Relaxed crystal structures

Zr2Al4C5 (R-3m), relaxed in PBE:
{"group": "R-3m", "cell": {"a": 3.352, "c": 41.125}, "sites": [["Zr", "6c", 0, 0, 0.3662], ["Al", "6c", 0, 0, 0.0887], ["Al", "6c", 0, 0, 0.1894], ["C", "3a", 0, 0, 0], ["C", "6c", 0, 0, 0.1361], ["C", "6c", 0, 0, 0.2664]]}

ZrTa4C5 (I4/m), relaxed in PBE:
{"group": "I4/m", "cell": {"a": 7.14, "c": 4.517}, "sites": [["Zr", "2a", 0, 0, 0], ["Ta", "8h", 0.2003, 0.3993, 0], ["C", "2b", 0, 0, 0.5], ["C", "8h", 0.3054, 0.1006, 0]]}

ZrW4C5 (P63/mmc), relaxed in PBE:
{"group": "P6_3/mmc", "cell": {"a": 3.005, "c": 27.887}, "sites": [["Zr", "2a", 0, 0, 0], ["C", "4f", "1/3", "2/3", 0.0526], ["W", "4f", "2/3", "1/3", 0.0979], ["C", "4f", "1/3", "2/3", 0.1497], ["W", "4f", "2/3", "1/3", 0.1993], ["C", "2c", "1/3", "2/3", 0.25]]}

ZrTi4C5 (I4/m), relaxed in PBE:
{"group": "I4/m", "cell": {"a": 6.981, "c": 4.429}, "sites": [["Zr", "2a", 0, 0, 0], ["Ti", "8h", 0.198, 0.4001, 0], ["C", "2b", 0, 0, 0.5], ["C", "8h", 0.3079, 0.1021, 0]]}

ZrBe4C3 (R-3m), relaxed in PBE:
{"group": "R-3m", "cell": {"a": 3.164, "c": 23.372}, "sites": [["Zr", "3a", 0, 0, 0], ["Be", "6c", 0, 0, 0.4193], ["Be", "6c", 0, 0, 0.193], ["C", "6c", 0, 0, 0.2717], ["C", "3b", 0, 0, 0.5]]}

W4AlC5 (P63/mmc), relaxed in PBE:
{"group": "P6_3/mmc", "cell": {"a": 2.94, "c": 27.45}, "sites": [["Al", "2a", 0, 0, 0], ["C", "4f", "1/3", "2/3", 0.0467], ["W", "4f", "2/3", "1/3", 0.0945], ["C", "4f", "1/3", "2/3", 0.1475], ["W", "4f", "2/3", "1/3", 0.1981], ["C", "2c", "1/3", "2/3", 0.25]]}

ZrW4C5 (P63/mmc), relaxed in PBE:
{"group": "P6_3/mmc", "cell": {"a": 2.977, "c": 28.811}, "sites": [["Zr", "2a", 0, 0, 0], ["C", "4f", "1/3", "2/3", 0.0562], ["W", "4e", 0, 0, 0.1023], ["C", "4f", "1/3", "2/3", 0.1523], ["W", "4e", 0, 0, 0.2008], ["C", "2c", "1/3", "2/3", 0.25]]}

TiW4C5 (P63/mmc), no spin, relaxed in PBE:
{"group": "P6_3/mmc", "cell": {"a": 2.945, "c": 28.071}, "sites": [["Ti", "2a", 0, 0, 0], ["C", "4f", "1/3", "2/3", 0.0493], ["W", "4e", 0, 0, 0.0982], ["C", "4f", "1/3", "2/3", 0.1491], ["W", "4e", 0, 0, 0.1994], ["C", "2c", "1/3", "2/3", 0.25]]}

ZrWC2 (R-3m), no spin, relaxed in PBE:
{"group": "R-3m", "cell": {"a": 3.193, "c": 15.69}, "sites": [["Zr", "3a", 0, 0, 0], ["W", "3b", 0, 0, 0.5], ["C", "6c", 0, 0, 0.2441]]}
